Relaxed structures: P63/mmc Zr3Al3C5(0001) on C2/m Al2O3(100)

7 cells of Zr3Al3C5(0001) on 4 of Al2O3(100), with [1-100] along [010]; the film is strained by +0.2% and −4.2% in the plane and +1.2% along its normal. The learned potential PET-MAD placed the film on the substrate, for up to three pairs of terminations. DFT then relaxed up to 6 Å on each side of the interface, with the rest of the substrate held and the rest of the film rigid, and the same atoms of each slab alone.

The interface (85 Al, 35 C, 96 O and 21 Zr atoms), relaxed in r2SCAN+rVV10:
237
Lattice="-5.8057 0 0 -2.9028 -11.2194 0 0 0 50.4" pbc="T T F"
O -7.257 -10.081 7.578
O -4.354 -10.081 7.578
O -7.258 -6.909 7.603
O -4.355 -6.909 7.603
O -4.354 -4.471 7.578
O -1.451 -4.471 7.578
O -4.355 -1.299 7.603
O -1.452 -1.299 7.603
Al -5.805 -5.686 7.836
Al -2.902 -5.686 7.836
Al -5.805 -0.076 7.836
Al -2.902 -0.076 7.836
Al -7.256 -8.501 8.416
Al -4.354 -8.501 8.416
Al -4.353 -2.891 8.416
Al -1.451 -2.891 8.416
O -5.805 -8.517 9.431
O -2.902 -8.517 9.431
O -5.805 -2.907 9.431
O -2.902 -2.907 9.431
O -5.805 -5.661 9.655
O -2.902 -5.661 9.655
O -5.805 -0.051 9.655
O -2.902 -0.051 9.655
Al -7.256 -5.697 10.622
Al -4.354 -5.697 10.622
Al -4.354 -0.087 10.622
Al -1.451 -0.087 10.622
Al -5.805 -8.421 11.313
Al -2.902 -8.421 11.313
Al -5.805 -2.812 11.313
Al -2.902 -2.812 11.313
O -7.256 -7.254 11.405
O -4.354 -7.254 11.405
O -4.354 -1.645 11.405
O -1.451 -1.645 11.405
O -7.256 -9.765 11.511
O -4.353 -9.765 11.511
O -4.353 -4.156 11.511
O -1.451 -4.156 11.511
O -5.806 -8.584 13.259
O -2.903 -8.584 13.259
O -5.806 -2.974 13.259
O -2.903 -2.974 13.259
O -5.806 -11.114 13.387
O -2.903 -11.114 13.387
Al -7.257 -9.935 13.429
Al -4.354 -9.935 13.429
O -5.806 -5.504 13.387
O -2.903 -5.504 13.387
Al -4.354 -4.326 13.429
Al -1.451 -4.326 13.429
Al -5.806 -7.057 14.197
Al -2.903 -7.057 14.197
Al -5.806 -1.448 14.197
Al -2.903 -1.448 14.197
O -7.257 -7.107 15.179
O -4.354 -7.107 15.179
O -4.354 -1.497 15.179
O -1.451 -1.497 15.179
O -7.257 -9.813 15.288
O -4.354 -9.813 15.288
O -4.354 -4.204 15.288
O -1.451 -4.204 15.288
Al -5.806 -9.863 16.269
Al -2.903 -9.863 16.269
Al -5.806 -4.253 16.269
Al -2.903 -4.253 16.269
Al -7.257 -6.985 17.037
Al -4.354 -6.985 17.037
Al -4.354 -1.375 17.037
Al -1.451 -1.375 17.037
O -5.806 -5.807 17.079
O -2.903 -5.807 17.079
O -5.806 -0.197 17.079
O -2.903 -0.197 17.079
O -5.806 -8.336 17.207
O -2.903 -8.336 17.207
O -5.806 -2.727 17.207
O -2.903 -2.727 17.207
O -7.257 -7.159 18.961
O -4.354 -7.159 18.961
O -4.354 -1.549 18.961
O -1.451 -1.549 18.961
O -7.257 -9.688 19.089
O -4.354 -9.688 19.089
Al -5.806 -8.51 19.131
Al -2.903 -8.51 19.131
O -4.354 -4.079 19.089
O -1.451 -4.079 19.089
Al -5.806 -2.901 19.131
Al -2.903 -2.901 19.131
Al -7.257 -5.632 19.899
Al -4.354 -5.632 19.899
Al -4.354 -0.022 19.899
Al -1.451 -0.022 19.899
O -5.806 -5.681 20.881
O -2.903 -5.681 20.881
O -5.806 -0.072 20.881
O -2.903 -0.072 20.881
O -5.806 -8.388 20.989
O -2.903 -8.388 20.989
O -5.806 -2.779 20.989
O -2.903 -2.779 20.989
Al -7.257 -8.438 21.971
Al -4.354 -8.438 21.971
Al -4.354 -2.828 21.971
Al -1.451 -2.828 21.971
Al -5.806 -11.169 22.739
Al -2.903 -11.169 22.739
Al -5.806 -5.559 22.739
Al -2.903 -5.559 22.739
O -7.257 -9.991 22.781
O -4.354 -9.991 22.781
O -4.354 -4.381 22.781
O -1.451 -4.381 22.781
O -7.257 -6.911 22.909
O -4.354 -6.911 22.909
O -4.354 -1.302 22.909
O -1.451 -1.302 22.909
O -5.809 -5.743 24.673
O -2.911 -5.73 24.657
O -5.807 -2.678 24.742
O -5.801 -0.129 24.661
O -2.906 -0.116 24.705
O -2.894 -8.276 24.773
Al -7.263 -7.097 24.844
Al -4.343 -7.101 24.832
O -2.917 -2.655 24.784
Al -4.371 -1.478 24.828
Al -1.447 -1.487 24.813
O -5.803 -8.273 24.861
Al -2.889 -9.822 25.606
Al -5.809 -4.208 25.589
Al -2.933 -4.208 25.591
Al -5.779 -9.825 25.714
O -7.288 -9.857 26.64
O -4.282 -9.86 26.637
O -1.47 -4.263 26.561
O -4.372 -4.214 26.611
O -1.415 -1.443 26.65
O -7.306 -6.959 26.72
O -4.307 -6.924 26.676
O -4.41 -1.416 26.701
Al -5.789 -6.996 27.607
Al -2.893 -1.431 27.582
Al -2.927 -7.003 27.738
Al -5.84 -1.431 27.711
O -5.733 -11.135 28.403
O -5.729 -8.536 28.389
Al -1.473 -4.27 28.381
Al -7.148 -9.836 28.504
O -5.807 -5.479 28.538
Al -4.379 -4.141 28.505
O -2.881 -2.95 28.495
Al -4.392 -9.845 28.586
O -5.891 -2.99 28.64
O -2.971 -11.21 28.743
O -2.961 -8.478 28.735
O -2.941 -5.45 28.705
Al -3.126 -8.293 30.696
Al -3.144 -5.216 30.74
Al -0.236 -0.244 30.69
Al -6.264 -9.885 30.814
Al -6.078 -6.666 30.811
Al -6.094 -3.36 30.772
Al -3.179 -1.889 30.785
C -4.172 -3.568 31.03
C -4.247 -9.874 31.054
C -7.061 -5.016 31.261
C -4.176 -6.732 31.391
C -1.282 -1.813 31.391
C -7.096 -8.217 31.547
C -4.2 -0.34 31.526
Zr -5.154 -8.28 33.004
Zr -5.119 -5.09 33.026
Zr -2.197 -3.48 33.04
Zr -2.262 -0.279 33.006
Zr -8.002 -9.878 33.075
Zr -2.239 -6.707 33.067
Zr -5.154 -1.828 33.069
C -6.124 -9.888 34.291
C -3.212 -8.276 34.297
C -6.098 -6.668 34.292
C -3.215 -5.069 34.277
C -6.125 -3.483 34.273
C -3.206 -1.884 34.285
C -0.31 -0.281 34.292
Zr -4.182 -9.886 35.685
Zr -7.08 -8.283 35.708
Zr -4.188 -6.686 35.693
Zr -7.084 -5.084 35.7
Zr -4.182 -3.475 35.693
Zr -1.288 -1.869 35.699
Zr -4.179 -0.27 35.708
C -8.051 -9.89 37.096
C -5.149 -8.287 37.096
C -2.246 -6.684 37.096
C -5.149 -5.081 37.096
C -2.246 -3.479 37.096
C -5.149 -1.876 37.096
C -2.246 -0.273 37.096
Zr -6.132 -9.888 38.366
Zr -3.229 -8.285 38.366
Zr -6.132 -6.683 38.366
Zr -3.229 -5.08 38.366
Zr -6.132 -3.477 38.366
Zr -3.229 -1.874 38.366
Zr -0.326 -0.271 38.366
C -4.186 -9.888 39.806
C -7.089 -8.286 39.806
C -4.186 -6.683 39.806
C -7.089 -5.08 39.806
C -4.186 -3.477 39.806
C -1.283 -1.874 39.806
C -4.186 -0.272 39.806
Al -8.063 -9.888 40.697
Al -5.16 -8.285 40.697
Al -2.258 -6.682 40.697
Al -5.16 -5.08 40.697
Al -2.258 -3.477 40.697
Al -5.16 -1.874 40.697
Al -2.258 -0.271 40.697
C -8.078 -9.89 42.664
C -5.176 -8.287 42.664
C -2.273 -6.684 42.664
C -5.176 -5.081 42.664
C -2.273 -3.479 42.664
C -5.176 -1.876 42.664
C -2.273 -0.273 42.664
Al -4.17 -9.89 42.898
Al -7.073 -8.287 42.898
Al -4.17 -6.684 42.898
Al -7.073 -5.081 42.898
Al -4.17 -3.479 42.898
Al -1.267 -1.876 42.898
Al -4.17 -0.273 42.898

The strained slab of P63/mmc Zr3Al3C5(0001) alone (21 Al, 35 C and 21 Zr atoms), relaxed in r2SCAN+rVV10:
77
Lattice="-5.8057 0 0 -2.9028 -11.2194 0 0 0 25.6" pbc="T T F"
Al -6.04 -9.998 6.719
Al -3.137 -8.395 6.719
Al -6.04 -6.792 6.719
Al -3.138 -5.19 6.719
Al -6.04 -3.587 6.719
Al -3.137 -1.984 6.719
Al -0.235 -0.381 6.719
C -4.123 -9.998 7.335
C -7.025 -8.395 7.336
C -4.123 -6.793 7.337
C -7.026 -5.189 7.336
C -4.122 -3.587 7.336
C -1.22 -1.984 7.336
C -4.123 -0.381 7.336
Zr -7.955 -9.998 8.997
Zr -5.052 -8.395 8.997
Zr -2.149 -6.792 8.997
Zr -5.052 -5.189 8.997
Zr -2.149 -3.587 8.997
Zr -5.052 -1.984 8.997
Zr -2.149 -0.381 8.997
C -6.041 -9.998 10.252
C -3.138 -8.395 10.252
C -6.041 -6.793 10.253
C -3.138 -5.19 10.252
C -6.041 -3.587 10.252
C -3.138 -1.984 10.252
C -0.236 -0.382 10.252
Zr -4.11 -9.998 11.654
Zr -7.013 -8.395 11.654
Zr -4.11 -6.793 11.654
Zr -7.013 -5.19 11.654
Zr -4.11 -3.587 11.654
Zr -1.207 -1.984 11.654
Zr -4.11 -0.382 11.654
C -7.983 -10 13.056
C -5.08 -8.397 13.056
C -2.177 -6.794 13.056
C -5.08 -5.192 13.056
C -2.177 -3.589 13.056
C -5.08 -1.986 13.056
C -2.177 -0.383 13.056
Zr -6.063 -9.998 14.327
Zr -3.16 -8.396 14.327
Zr -6.063 -6.793 14.327
Zr -3.161 -5.19 14.327
Zr -6.063 -3.587 14.327
Zr -3.161 -1.984 14.327
Zr -0.258 -0.382 14.327
C -4.117 -9.998 15.767
C -7.02 -8.396 15.767
C -4.117 -6.793 15.767
C -7.02 -5.19 15.767
C -4.117 -3.587 15.767
C -1.214 -1.985 15.767
C -4.117 -0.382 15.767
Al -7.995 -9.998 16.658
Al -5.092 -8.395 16.658
Al -2.189 -6.793 16.658
Al -5.092 -5.19 16.658
Al -2.189 -3.587 16.658
Al -5.092 -1.984 16.658
Al -2.189 -0.382 16.658
C -8.01 -10 18.625
C -5.107 -8.397 18.625
C -2.204 -6.794 18.625
C -5.107 -5.192 18.625
C -2.204 -3.589 18.625
C -5.107 -1.986 18.625
C -2.204 -0.383 18.625
Al -4.101 -10 18.858
Al -7.004 -8.397 18.858
Al -4.101 -6.794 18.858
Al -7.004 -5.191 18.858
Al -4.101 -3.589 18.858
Al -1.198 -1.986 18.858
Al -4.101 -0.383 18.858

The interface (85 Al, 35 C, 96 O and 21 Zr atoms), relaxed in r2SCAN+rVV10:
237
Lattice="-5.8057 0 0 -2.9028 -11.2194 0 0 0 50.4" pbc="T T F"
O -7.257 -10.081 7.535
O -4.354 -10.081 7.535
O -4.354 -4.471 7.535
O -1.451 -4.471 7.535
O -7.258 -6.909 7.56
O -4.355 -6.909 7.56
O -4.355 -1.299 7.56
O -1.452 -1.299 7.56
Al -5.805 -5.686 7.794
Al -2.902 -5.686 7.794
Al -5.805 -0.076 7.794
Al -2.902 -0.076 7.794
Al -7.256 -8.501 8.374
Al -4.354 -8.501 8.374
Al -4.353 -2.891 8.374
Al -1.451 -2.891 8.374
O -5.805 -8.517 9.389
O -2.902 -8.517 9.389
O -5.805 -2.907 9.389
O -2.902 -2.907 9.389
O -5.805 -5.661 9.613
O -2.902 -5.661 9.613
O -5.805 -0.051 9.613
O -2.902 -0.051 9.613
Al -7.256 -5.697 10.579
Al -4.354 -5.697 10.579
Al -4.354 -0.087 10.579
Al -1.451 -0.087 10.579
Al -5.805 -8.421 11.271
Al -2.902 -8.421 11.271
Al -5.805 -2.812 11.271
Al -2.902 -2.812 11.271
O -7.256 -7.254 11.363
O -4.354 -7.254 11.363
O -4.354 -1.645 11.363
O -1.451 -1.645 11.363
O -7.256 -9.765 11.469
O -4.353 -9.765 11.469
O -4.353 -4.156 11.469
O -1.451 -4.156 11.469
O -5.806 -8.584 13.217
O -2.903 -8.584 13.217
O -5.806 -2.974 13.217
O -2.903 -2.974 13.217
O -5.806 -11.114 13.345
O -2.903 -11.114 13.345
O -5.806 -5.504 13.345
O -2.903 -5.504 13.345
Al -7.257 -9.935 13.387
Al -4.354 -9.935 13.387
Al -4.354 -4.326 13.387
Al -1.451 -4.326 13.387
Al -5.806 -7.057 14.155
Al -2.903 -7.057 14.155
Al -5.806 -1.448 14.155
Al -2.903 -1.448 14.155
O -7.257 -7.107 15.136
O -4.354 -7.107 15.136
O -4.354 -1.497 15.136
O -1.451 -1.497 15.136
O -7.257 -9.813 15.245
O -4.354 -9.813 15.245
O -4.354 -4.204 15.245
O -1.451 -4.204 15.245
Al -5.806 -9.863 16.227
Al -2.903 -9.863 16.227
Al -5.806 -4.253 16.227
Al -2.903 -4.253 16.227
Al -7.257 -6.985 16.995
Al -4.354 -6.985 16.995
O -5.806 -5.807 17.037
O -2.903 -5.807 17.037
Al -4.354 -1.375 16.995
Al -1.451 -1.375 16.995
O -5.806 -0.197 17.037
O -2.903 -0.197 17.037
O -5.806 -8.336 17.165
O -2.903 -8.336 17.165
O -5.806 -2.727 17.165
O -2.903 -2.727 17.165
O -7.257 -7.159 18.918
O -4.354 -7.159 18.918
O -4.354 -1.549 18.918
O -1.451 -1.549 18.918
O -7.257 -9.688 19.047
O -4.354 -9.688 19.047
O -4.354 -4.079 19.047
O -1.451 -4.079 19.047
Al -5.806 -8.51 19.088
Al -2.903 -8.51 19.088
Al -5.806 -2.901 19.088
Al -2.903 -2.901 19.088
Al -7.257 -5.632 19.856
Al -4.354 -5.632 19.856
Al -4.354 -0.022 19.856
Al -1.451 -0.022 19.856
O -5.806 -5.681 20.838
O -2.903 -5.681 20.838
O -5.806 -0.072 20.838
O -2.903 -0.072 20.838
O -5.806 -8.388 20.947
O -2.903 -8.388 20.947
O -5.806 -2.779 20.947
O -2.903 -2.779 20.947
Al -7.257 -8.438 21.929
Al -4.354 -8.438 21.929
Al -4.354 -2.828 21.929
Al -1.451 -2.828 21.929
Al -5.806 -11.169 22.697
Al -2.903 -11.169 22.697
O -7.257 -9.991 22.739
O -4.354 -9.991 22.739
Al -5.806 -5.559 22.697
Al -2.903 -5.559 22.697
O -4.354 -4.381 22.739
O -1.451 -4.381 22.739
O -7.257 -6.911 22.867
O -4.354 -6.911 22.867
O -4.354 -1.302 22.867
O -1.451 -1.302 22.867
O -5.805 -5.727 24.632
O -2.904 -5.742 24.621
O -5.801 -0.127 24.643
O -2.903 -0.13 24.613
O -5.808 -8.265 24.717
O -2.901 -2.668 24.72
O -2.902 -8.272 24.759
Al -7.256 -7.092 24.786
Al -4.358 -7.095 24.788
O -5.801 -2.657 24.775
Al -4.343 -1.484 24.788
Al -1.457 -1.485 24.797
Al -5.822 -9.814 25.533
Al -2.91 -4.211 25.549
Al -2.884 -9.819 25.596
Al -5.792 -4.209 25.598
O -4.383 -9.853 26.515
O -1.472 -4.236 26.541
O -7.225 -9.833 26.567
O -7.251 -6.986 26.644
O -4.373 -6.988 26.65
O -4.327 -4.261 26.57
O -4.308 -1.38 26.643
O -1.485 -1.387 26.669
Al -2.906 -7.051 27.604
Al -5.815 -6.974 27.642
Al -5.785 -1.399 27.578
Al -2.911 -1.411 27.685
Al -4.319 -9.857 28.336
O -2.888 -11.078 28.419
O -2.927 -8.609 28.423
Al -1.415 -4.159 28.381
O -5.773 -2.945 28.409
Al -7.292 -9.794 28.514
O -5.837 -5.423 28.509
Al -4.371 -4.266 28.491
O -5.804 -11.073 28.605
O -5.798 -8.502 28.578
O -2.893 -5.56 28.586
O -2.912 -2.986 28.584
Al -5.98 -11.189 30.639
Al -5.984 -7.97 30.596
Al -3.085 -6.259 30.597
Al -3.083 -3.023 30.678
Al -6.016 -1.529 30.806
C -7.043 -9.583 30.885
Al -6.023 -4.835 30.926
C -4.129 -4.635 30.907
C -4.126 -11.112 31.046
Al -3.14 -9.466 31.032
C -4.135 -7.835 31.05
C -1.214 -3.184 30.994
C -4.136 -1.493 31.049
C -7.047 -6.425 31.06
Al -6.973 -9.547 32.921
Al -4.088 -4.695 32.926
Al -4.155 -11.143 32.997
Al -4.157 -7.858 32.989
Al -7.056 -6.384 32.989
Al -1.24 -3.143 32.971
Al -4.113 -1.509 32.984
C -3.144 -9.518 33.788
C -6.051 -4.739 33.814
C -6.068 -1.527 33.841
C -6.064 -11.13 33.87
C -6.067 -7.948 33.873
C -3.166 -6.302 33.871
C -3.157 -3.119 33.859
Zr -8.007 -11.131 35.282
Zr -5.111 -9.527 35.297
Zr -2.205 -7.932 35.288
Zr -5.109 -6.319 35.291
Zr -2.207 -4.724 35.293
Zr -5.105 -3.122 35.282
Zr -2.206 -1.519 35.299
C -4.125 -11.134 36.611
C -7.027 -9.531 36.611
C -4.125 -7.929 36.611
C -7.027 -6.326 36.611
C -4.125 -4.723 36.611
C -1.222 -3.12 36.611
C -4.125 -1.518 36.611
Zr -6.052 -11.134 38.014
Zr -3.149 -9.531 38.014
Zr -6.052 -7.929 38.014
Zr -3.149 -6.326 38.014
Zr -6.052 -4.723 38.014
Zr -3.149 -3.12 38.014
Zr -6.052 -1.518 38.014
C -7.98 -11.135 39.424
C -5.077 -9.533 39.424
C -2.174 -7.93 39.424
C -5.077 -6.327 39.424
C -2.174 -4.724 39.424
C -5.077 -3.121 39.424
C -2.174 -1.519 39.424
Zr -4.089 -11.134 40.659
Zr -6.992 -9.531 40.659
Zr -4.089 -7.928 40.659
Zr -6.992 -6.326 40.659
Zr -4.089 -4.723 40.659
Zr -1.186 -3.12 40.659
Zr -4.089 -1.517 40.659
C -6.065 -11.133 42.438
C -3.162 -9.53 42.438
C -6.065 -7.927 42.438
C -3.162 -6.324 42.438
C -6.065 -4.722 42.438
C -3.162 -3.119 42.438
C -6.065 -1.516 42.438
Al -7.974 -11.133 42.918
Al -5.071 -9.53 42.918
Al -2.168 -7.928 42.918
Al -5.071 -6.325 42.918
Al -2.168 -4.722 42.918
Al -5.071 -3.119 42.918
Al -2.168 -1.517 42.918

The strained slab of P63/mmc Zr3Al3C5(0001) alone (21 Al, 35 C and 21 Zr atoms), relaxed in r2SCAN+rVV10:
77
Lattice="-5.8057 0 0 -2.9028 -11.2194 0 0 0 25.6" pbc="T T F"
Al -6.027 -11.147 6.734
Al -3.124 -9.544 6.734
Al -6.027 -7.941 6.734
Al -3.125 -6.339 6.734
Al -6.027 -4.736 6.734
Al -3.123 -3.134 6.734
Al -6.027 -1.53 6.734
C -4.136 -11.145 6.957
C -7.038 -9.543 6.957
C -4.136 -7.941 6.957
C -7.039 -6.337 6.957
C -4.136 -4.734 6.957
C -1.232 -3.131 6.957
C -4.135 -1.53 6.957
Al -4.118 -11.145 8.928
Al -7.021 -9.542 8.928
Al -4.118 -7.94 8.928
Al -7.021 -6.337 8.928
Al -4.118 -4.734 8.928
Al -1.215 -3.131 8.928
Al -4.118 -1.529 8.928
C -6.051 -11.145 9.814
C -3.148 -9.543 9.814
C -6.051 -7.94 9.814
C -3.148 -6.337 9.814
C -6.051 -4.734 9.814
C -3.148 -3.131 9.814
C -6.051 -1.529 9.814
Zr -7.998 -11.145 11.252
Zr -5.095 -9.542 11.252
Zr -2.192 -7.939 11.252
Zr -5.095 -6.336 11.252
Zr -2.192 -4.733 11.252
Zr -5.095 -3.131 11.252
Zr -2.192 -1.528 11.252
C -4.112 -11.145 12.576
C -7.014 -9.543 12.576
C -4.112 -7.94 12.576
C -7.014 -6.337 12.576
C -4.112 -4.734 12.576
C -1.209 -3.131 12.576
C -4.112 -1.529 12.576
Zr -6.039 -11.145 13.978
Zr -3.136 -9.543 13.978
Zr -6.039 -7.94 13.978
Zr -3.136 -6.337 13.978
Zr -6.039 -4.734 13.978
Zr -3.136 -3.131 13.978
Zr -6.039 -1.529 13.978
C -7.967 -11.146 15.389
C -5.064 -9.544 15.389
C -2.161 -7.941 15.389
C -5.064 -6.338 15.389
C -2.161 -4.735 15.389
C -5.064 -3.132 15.389
C -2.161 -1.53 15.389
Zr -4.076 -11.145 16.624
Zr -6.979 -9.542 16.624
Zr -4.076 -7.94 16.624
Zr -6.979 -6.337 16.624
Zr -4.076 -4.734 16.624
Zr -1.173 -3.131 16.624
Zr -4.076 -1.528 16.624
C -6.052 -11.144 18.403
C -3.149 -9.541 18.403
C -6.052 -7.938 18.403
C -3.149 -6.335 18.403
C -6.052 -4.733 18.403
C -3.149 -3.13 18.403
C -6.052 -1.527 18.403
Al -7.961 -11.144 18.883
Al -5.058 -9.541 18.883
Al -2.156 -7.939 18.883
Al -5.058 -6.336 18.883
Al -2.156 -4.733 18.883
Al -5.058 -3.13 18.883
Al -2.156 -1.528 18.883
